Relaxed point defects in TaMo2Ga2B4 (Pmma)

Each is one defect in a periodic cell, named by the atoms that it adds and removes. Nearby atoms may have rearranged, and its site needn't be the most stable one. Unless it was free, the lattice is the bulk crystal's, which may come from another functional.

One Ga vacancy (B64Ga31Mo32Ta16), relaxed in r2SCAN:
143
Lattice="6.2519 -6.502 0 0 -13.0039 0 0 -26.0079 -19.0801" pbc="T T T"
B 3.907 -42.263 -18.635
B 0.781 -39.012 -18.637
B 3.909 -39.012 -18.637
B 0.781 -35.764 -18.638
B 3.907 -35.761 -18.635
B 0.781 -32.51 -18.635
B 3.906 -32.51 -18.637
B 0.781 -29.256 -18.638
Ta 5.472 -40.638 -17.726
Ta 2.346 -37.387 -17.728
Ta 5.472 -37.386 -17.726
Ta 2.343 -34.136 -17.726
Ta 5.469 -34.135 -17.728
Ta 2.343 -30.884 -17.726
Ta 5.469 -30.885 -17.728
Ta 2.346 -27.633 -17.728
B 3.907 -39.012 -16.825
B 0.781 -35.762 -16.825
B 3.907 -35.761 -16.825
B 0.781 -32.51 -16.825
B 3.908 -32.51 -16.825
B 0.781 -29.258 -16.825
B 3.907 -29.259 -16.825
B 0.781 -26.008 -16.824
B 5.47 -39.012 -15.918
B 2.344 -35.762 -15.918
B 5.471 -35.76 -15.918
B 2.345 -32.51 -15.918
B 5.47 -32.51 -15.917
B 2.344 -29.258 -15.918
B 5.471 -29.26 -15.918
B 2.344 -26.008 -15.917
Mo 3.907 -37.386 -15.196
Mo 0.781 -34.134 -15.196
Mo 3.907 -34.135 -15.196
Mo 0.781 -30.886 -15.196
Mo 3.907 -30.884 -15.196
Mo 0.781 -27.636 -15.194
Mo 3.907 -27.633 -15.196
Mo 0.781 -24.38 -15.194
Ga 5.47 -35.764 -13.617
Ga 2.342 -32.51 -13.616
Ga 5.467 -32.51 -13.619
Ga 2.345 -29.262 -13.617
Ga 5.47 -29.256 -13.617
Ga 2.347 -26.008 -13.619
Ga 5.472 -26.008 -13.616
Ga 2.345 -22.754 -13.617
Ga 3.907 -30.884 -12.286
Ga 0.781 -27.635 -12.292
Ga 3.908 -27.634 -12.286
Ga 0.781 -24.381 -12.292
Ga 3.908 -24.382 -12.286
Ga 0.781 -21.13 -12.28
Ga 3.907 -21.132 -12.286
Ga 0.781 -17.882 -12.28
Mo 5.457 -32.51 -10.787
Mo 2.348 -29.262 -10.765
Mo 5.466 -29.256 -10.765
Mo 2.358 -26.008 -10.787
Mo 5.472 -26.008 -10.757
Mo 2.348 -22.754 -10.765
Mo 5.466 -22.76 -10.765
Mo 2.343 -19.506 -10.757
B 3.903 -27.636 -9.97
B 0.781 -24.359 -10.004
B 3.903 -24.379 -9.97
B 0.781 -21.13 -9.97
B 3.911 -21.134 -9.97
B 0.781 -17.882 -9.97
B 3.911 -17.878 -9.97
B 0.781 -14.653 -10.004
B 5.471 -30.878 -9.077
B 2.344 -27.64 -9.077
B 5.466 -27.634 -9.073
B 2.344 -24.376 -9.077
B 5.466 -24.382 -9.073
B 2.348 -21.132 -9.073
B 5.471 -21.138 -9.077
B 2.348 -17.88 -9.073
Mo 0.781 -13.004 -8.409
Mo 3.892 -26.008 -8.31
Mo 3.907 -22.757 -8.295
Mo 0.781 -22.748 -8.313
Mo 0.781 -19.506 -8.294
Mo 3.922 -19.506 -8.31
Mo 0.781 -16.263 -8.313
Mo 3.907 -16.255 -8.295
Ga 5.452 -27.637 -6.771
Ga 5.452 -24.379 -6.771
Ga 2.363 -21.135 -6.771
Ga 2.363 -17.877 -6.771
Ga 5.635 -20.98 -6.696
Ga 5.635 -18.032 -6.696
Ga 2.18 -14.478 -6.696
Ga 2.18 -11.53 -6.696
Ga 3.907 -22.757 -5.497
Ga 0.781 -19.506 -5.47
Ga 3.949 -19.506 -5.451
Ga 3.907 -16.255 -5.497
Ga 0.781 -16.24 -5.453
Ga 3.866 -13.004 -5.451
Ga 0.781 -9.768 -5.453
Mo 5.47 -21.139 -3.864
Mo 2.348 -17.879 -3.889
Mo 5.47 -17.873 -3.864
Mo 2.345 -14.637 -3.864
Mo 5.466 -14.631 -3.889
Mo 2.345 -11.371 -3.864
Mo 5.466 -11.377 -3.889
Mo 2.348 -8.129 -3.889
B 0.781 -13.004 -3.27
B 3.916 -19.506 -3.171
B 0.781 -16.252 -3.172
B 3.907 -16.255 -3.176
B 3.899 -13.004 -3.171
B 0.781 -9.756 -3.172
B 3.907 -9.753 -3.176
B 0.781 -6.502 -3.173
B 5.481 -19.506 -2.271
B 2.347 -16.255 -2.261
B 5.468 -16.255 -2.261
B 2.334 -13.004 -2.271
B 5.467 -13.004 -2.264
B 2.347 -9.753 -2.261
B 5.468 -9.753 -2.261
B 2.347 -6.502 -2.264
Ta 3.908 -17.878 -1.358
Ta 0.781 -14.628 -1.365
Ta 3.907 -14.632 -1.358
Ta 0.781 -11.38 -1.365
Ta 3.907 -11.376 -1.358
Ta 0.781 -8.123 -1.358
Ta 3.908 -8.13 -1.358
Ta 0.781 -4.881 -1.358
B 5.471 -16.255 -0.45
B 2.342 -13.004 -0.454
B 5.469 -13.004 -0.451
B 2.344 -9.753 -0.45
B 5.471 -9.753 -0.45
B 2.346 -6.502 -0.451
B 5.473 -6.502 -0.454
B 2.344 -3.251 -0.45
